Relaxed structures: P6/mmm YCu5(0001) on R-3 BaSnF6(11-20)

3 cells of YCu5(0001) on 2 of BaSnF6(11-20), with [11-20] along [1-10-1]; the film is strained by −2.3% and −2.3% in the plane and +2.0% along its normal. The learned potential PET-MAD placed the film on the substrate, for up to three pairs of terminations. DFT then relaxed up to 6 Å on each side of the interface, with the rest of the substrate held and the rest of the film rigid, and the same atoms of each slab alone.

The interface (10 Ba, 45 Cu, 60 F, 10 Sn and 9 Y atoms), relaxed in r2SCAN+rVV10:
134
Lattice="4.8797 0 0 2.4373 12.6764 0 0 0 44.8" pbc="T T F"
F 0.851 2.129 7.204
F 4.509 8.467 7.204
F 3.311 3.863 7.512
F 2.089 10.201 7.512
F 1.042 4.99 8.191
F 4.701 11.329 8.191
Sn 1.802 3.184 8.554
Sn 5.461 9.522 8.554
Ba 3.676 6.325 8.776
Ba 2.455 12.664 8.776
F 2.617 1.412 8.992
F 6.276 7.75 8.992
F 5.191 2.666 9.763
F 3.969 9.004 9.763
F 2.727 4.037 10.114
F 6.385 10.375 10.114
F 5.161 5.479 10.874
F 3.94 11.817 10.874
F 4.01 0.502 11.295
F 2.789 6.84 11.295
F 1.764 1.794 11.945
F 5.422 8.132 11.945
Ba 4.259 3.169 12.31
Ba 3.038 9.507 12.31
Sn 1.22 6.334 12.391
Sn 4.878 12.672 12.391
F 1.898 4.525 12.791
F 5.556 10.863 12.791
F 4.524 5.825 13.462
F 3.303 12.163 13.462
F 3.391 0.873 13.877
F 2.17 7.211 13.877
F 0.878 2.297 14.534
F 4.536 8.635 14.534
F 3.403 3.682 14.949
F 2.182 10.02 14.949
F 1.15 4.983 15.62
F 4.809 11.321 15.62
Ba 0 0 16.036
Sn 1.829 3.169 16.036
Ba 3.659 6.338 16.036
Sn 5.488 9.507 16.036
F 2.508 1.356 16.451
F 6.167 7.694 16.451
F 5.135 2.656 17.122
F 3.914 8.994 17.122
F 2.781 4.042 17.538
F 6.439 10.38 17.538
F 5.147 5.466 18.194
F 3.926 11.804 18.194
F 4.014 0.513 18.609
F 2.793 6.851 18.609
F 1.761 1.814 19.28
F 5.42 8.152 19.28
Ba 4.26 3.165 19.674
Sn 6.084 6.34 19.666
Ba 3.076 9.49 19.737
Sn 4.884 12.673 19.692
F 1.872 4.536 20.116
F 5.641 10.915 20.153
F 4.466 5.789 20.675
F 3.399 12.132 20.891
F 3.394 0.863 21.199
F 1.939 7.153 21.289
F 4.111 8.778 21.838
F 0.822 2.347 21.921
F 3.41 3.707 22.212
F 1.172 5.021 23.112
Ba 3.837 6.687 23.076
Sn 1.887 3.203 23.325
Ba 4.877 0.002 23.489
F 2.494 1.364 23.738
F 6.44 10.399 23.905
F 5.286 2.821 24.633
F 2.943 3.893 24.833
F 1.947 7.491 24.79
Sn 5.085 9.399 25.142
F 4.231 11.582 25.219
F 4.109 5.972 25.652
F 4.05 0.182 25.926
Y 4.458 3.916 26.546
Y 2.745 7.438 26.796
Y 4.935 12.079 27.264
Cu 4.931 1.143 27.617
Cu 5.06 9.11 27.649
Cu 2.432 10.185 27.555
Cu 2.21 2.349 27.712
Cu 2.03 4.77 27.809
Cu 5.238 6.51 27.811
Cu 2.424 11.999 29.427
Cu 3.649 5.662 29.527
Cu 3.624 1.415 29.596
Cu 3.683 9.938 29.573
Cu 1.204 1.396 29.67
Cu 4.832 7.812 29.702
Cu 6.107 9.927 29.685
Cu 2.505 3.543 29.771
Cu 1.209 5.674 29.82
Y 4.885 12.002 31.542
Y 4.916 3.544 31.615
Y 2.394 7.805 31.6
Cu 4.867 0.704 31.666
Cu 2.458 2.103 31.694
Cu 2.495 4.982 31.716
Cu 4.8 6.38 31.707
Cu 4.833 9.211 31.686
Cu 2.463 10.635 31.662
Cu 1.208 1.443 33.711
Cu 3.647 1.442 33.712
Cu 2.424 3.554 33.712
Cu 1.206 5.667 33.712
Cu 3.647 5.668 33.711
Cu 4.863 7.78 33.712
Cu 3.645 9.893 33.712
Cu 6.086 9.894 33.711
Cu 2.423 12.005 33.712
Cu 4.87 0.74 35.725
Cu 2.428 2.149 35.727
Cu 2.429 4.966 35.725
Cu 4.867 6.375 35.727
Cu 4.868 9.191 35.725
Cu 2.427 10.6 35.727
Y 4.869 3.557 35.821
Y 2.428 7.783 35.821
Y 4.867 12.008 35.821
Cu 1.206 1.442 37.715
Cu 3.646 1.443 37.715
Cu 2.424 3.557 37.715
Cu 1.205 5.669 37.715
Cu 3.645 5.667 37.715
Cu 4.863 7.782 37.715
Cu 3.644 9.894 37.715
Cu 6.084 9.893 37.715
Cu 2.423 12.008 37.715

The strained slab of P6/mmm YCu5(0001) alone (45 Cu and 9 Y atoms), relaxed in r2SCAN+rVV10:
54
Lattice="4.8797 0 0 2.4373 12.6764 0 0 0 24" pbc="T T F"
Cu 4.829 0.624 6.951
Cu 2.386 2.038 6.951
Y 4.827 3.443 6.986
Cu 2.387 4.849 6.951
Cu 4.827 6.263 6.951
Y 2.388 7.669 6.986
Cu 4.827 9.075 6.951
Cu 2.385 10.489 6.951
Y 4.825 11.894 6.986
Cu 1.168 1.331 8.98
Cu 3.608 1.331 8.978
Cu 2.388 3.443 8.979
Cu 1.167 5.556 8.979
Cu 3.607 5.556 8.979
Cu 4.827 7.669 8.979
Cu 3.606 9.782 8.978
Cu 6.046 9.781 8.98
Cu 2.386 11.894 8.979
Cu 4.828 0.627 11.022
Cu 2.388 2.033 11.021
Y 4.828 3.443 10.966
Cu 2.387 4.853 11.022
Cu 4.827 6.259 11.021
Y 2.386 7.669 10.966
Cu 4.826 9.078 11.022
Cu 2.386 10.484 11.021
Y 4.826 11.894 10.966
Cu 1.169 1.331 13.048
Cu 3.608 1.33 13.049
Cu 2.385 3.442 13.05
Cu 1.167 5.555 13.049
Cu 3.608 5.556 13.048
Cu 4.824 7.668 13.05
Cu 3.606 9.78 13.049
Cu 6.047 9.782 13.048
Cu 2.384 11.893 13.05
Cu 4.831 0.628 15.062
Cu 2.39 2.037 15.064
Cu 2.39 4.854 15.062
Cu 4.829 6.263 15.064
Cu 4.83 9.079 15.062
Cu 2.388 10.488 15.064
Y 4.83 3.445 15.158
Y 2.389 7.671 15.158
Y 4.828 11.896 15.158
Cu 1.167 1.33 17.052
Cu 3.607 1.331 17.052
Cu 2.385 3.445 17.052
Cu 1.166 5.557 17.052
Cu 3.607 5.555 17.052
Cu 4.824 7.67 17.052
Cu 3.605 9.782 17.052
Cu 6.046 9.781 17.052
Cu 2.384 11.896 17.052

The interface (10 Ba, 45 Cu, 60 F, 10 Sn and 9 Y atoms), relaxed in r2SCAN+rVV10:
134
Lattice="4.8797 0 0 2.4373 12.6764 0 0 0 43.2" pbc="T T F"
F 0.851 2.129 6.684
F 4.509 8.467 6.684
F 3.311 3.863 6.992
F 2.089 10.201 6.992
F 1.042 4.99 7.671
F 4.701 11.329 7.671
Sn 1.802 3.184 8.034
Sn 5.461 9.522 8.034
Ba 3.676 6.325 8.257
Ba 2.455 12.664 8.257
F 2.617 1.412 8.472
F 6.276 7.75 8.472
F 5.191 2.666 9.243
F 3.969 9.004 9.243
F 2.727 4.037 9.594
F 6.385 10.375 9.594
F 5.161 5.479 10.354
F 3.94 11.817 10.354
F 4.01 0.502 10.775
F 2.789 6.84 10.775
F 1.764 1.794 11.425
F 5.422 8.132 11.425
Ba 4.259 3.169 11.79
Ba 3.038 9.507 11.79
Sn 1.22 6.334 11.871
Sn 4.878 12.672 11.871
F 1.898 4.525 12.271
F 5.556 10.863 12.271
F 4.524 5.825 12.943
F 3.303 12.163 12.943
F 3.391 0.873 13.358
F 2.17 7.211 13.358
F 0.878 2.297 14.014
F 4.536 8.635 14.014
F 3.403 3.682 14.429
F 2.182 10.02 14.429
F 1.15 4.983 15.101
F 4.809 11.321 15.101
Ba 0 0 15.516
Sn 1.829 3.169 15.516
Ba 3.659 6.338 15.516
Sn 5.488 9.507 15.516
F 2.508 1.356 15.931
F 6.167 7.694 15.931
F 5.135 2.656 16.603
F 3.914 8.994 16.603
F 2.781 4.042 17.018
F 6.439 10.38 17.018
F 5.147 5.466 17.674
F 3.926 11.804 17.674
F 4.014 0.513 18.089
F 2.793 6.851 18.089
F 1.761 1.814 18.761
F 5.42 8.152 18.761
Sn 2.44 0.006 19.164
Ba 4.277 3.171 19.19
Sn 6.097 6.345 19.162
Ba 3.052 9.51 19.189
F 1.895 4.54 19.581
F 5.553 10.877 19.585
F 4.53 5.84 20.255
F 3.317 12.175 20.263
F 3.391 0.858 20.672
F 2.169 7.202 20.668
F 0.906 2.288 21.38
F 4.559 8.639 21.364
F 3.387 3.688 21.721
F 2.16 10.031 21.731
F 1.105 4.951 22.516
F 4.763 11.287 22.539
Ba 0.016 0.01 22.83
Ba 3.673 6.351 22.816
Sn 1.874 3.156 22.878
Sn 5.522 9.481 22.878
F 2.616 1.361 23.276
F 6.25 7.676 23.265
F 5.238 2.57 23.986
F 3.997 8.88 23.971
F 2.871 4.155 24.269
F 6.52 10.437 24.292
Cu 0.854 2.316 26.421
Cu 2.102 4.442 26.418
Cu 5.764 6.552 26.418
Cu 4.533 8.669 26.414
Cu 5.805 10.801 26.43
Cu 4.573 0.22 26.485
Cu 3.278 2.252 26.464
Cu 3.33 6.558 26.476
Cu 3.395 10.858 26.466
Y 2.118 0.214 28.324
Y 4.544 4.443 28.341
Cu 2.088 3.043 28.42
Cu 2.096 5.841 28.428
Cu 4.581 7.272 28.429
Y 2.138 8.668 28.362
Cu 4.59 10.062 28.421
Cu 4.555 1.639 28.456
Cu 6.994 11.473 28.459
Cu 3.34 6.554 30.439
Cu 4.561 0.217 30.46
Cu 0.892 2.339 30.462
Cu 3.326 2.332 30.452
Cu 2.114 4.443 30.457
Cu 5.779 6.553 30.454
Cu 4.566 8.665 30.458
Cu 3.354 10.777 30.45
Cu 5.788 10.769 30.465
Y 2.123 0.216 32.492
Cu 4.563 1.624 32.492
Cu 2.122 3.032 32.493
Y 4.562 4.441 32.492
Cu 2.122 5.849 32.492
Cu 4.561 7.258 32.493
Y 2.121 8.667 32.492
Cu 4.561 10.075 32.492
Cu 7 11.483 32.493
Cu 4.563 0.216 34.531
Cu 0.903 2.329 34.529
Cu 3.343 2.329 34.53
Cu 2.122 4.441 34.531
Cu 3.342 6.555 34.529
Cu 5.782 6.555 34.53
Cu 4.561 8.667 34.531
Cu 3.342 10.78 34.53
Cu 5.781 10.78 34.529
Y 2.118 0.218 36.449
Y 4.557 4.443 36.449
Y 2.117 8.669 36.449
Cu 4.561 1.627 36.573
Cu 2.119 3.034 36.575
Cu 2.12 5.852 36.573
Cu 4.558 7.259 36.575
Cu 4.559 10.078 36.573
Cu 6.998 11.485 36.575

The strained slab of P6/mmm YCu5(0001) alone (45 Cu and 9 Y atoms), relaxed in r2SCAN+rVV10:
54
Lattice="4.8797 0 0 2.4373 12.6764 0 0 0 24" pbc="T T F"
Cu 4.591 0.209 6.949
Cu 3.374 2.323 6.949
Cu 5.81 6.546 6.949
Cu 0.933 2.32 6.95
Cu 2.15 4.435 6.95
Cu 3.371 6.546 6.952
Cu 4.592 8.66 6.951
Cu 3.368 10.771 6.95
Cu 5.808 10.774 6.95
Y 2.156 0.207 8.834
Y 4.593 4.429 8.835
Y 2.152 8.658 8.837
Cu 4.592 1.615 8.94
Cu 2.155 3.025 8.939
Cu 2.15 5.842 8.941
Cu 4.594 7.251 8.94
Cu 4.59 10.068 8.941
Cu 7.031 11.477 8.94
Cu 4.593 0.206 10.952
Cu 0.935 2.318 10.95
Cu 3.375 2.321 10.951
Cu 2.151 4.431 10.952
Cu 3.374 6.543 10.95
Cu 5.814 6.546 10.952
Cu 4.59 8.657 10.952
Cu 3.371 10.77 10.953
Cu 5.811 10.771 10.95
Y 2.154 0.207 12.968
Cu 4.595 1.616 12.967
Cu 2.154 3.024 12.968
Y 4.593 4.433 12.968
Cu 2.154 5.841 12.967
Cu 4.593 7.25 12.968
Y 2.153 8.658 12.968
Cu 4.593 10.067 12.967
Cu 7.032 11.475 12.968
Cu 4.594 0.208 15.006
Cu 0.935 2.321 15.005
Cu 3.375 2.321 15.005
Cu 2.154 4.433 15.006
Cu 3.374 6.547 15.005
Cu 5.814 6.547 15.005
Cu 4.593 8.659 15.006
Cu 3.373 10.772 15.005
Cu 5.813 10.772 15.005
Y 2.15 0.209 16.924
Y 4.589 4.435 16.924
Y 2.148 8.66 16.924
Cu 4.593 1.619 17.049
Cu 2.152 5.844 17.049
Cu 4.591 10.07 17.049
Cu 2.151 3.026 17.051
Cu 4.59 7.251 17.051
Cu 7.029 11.476 17.051
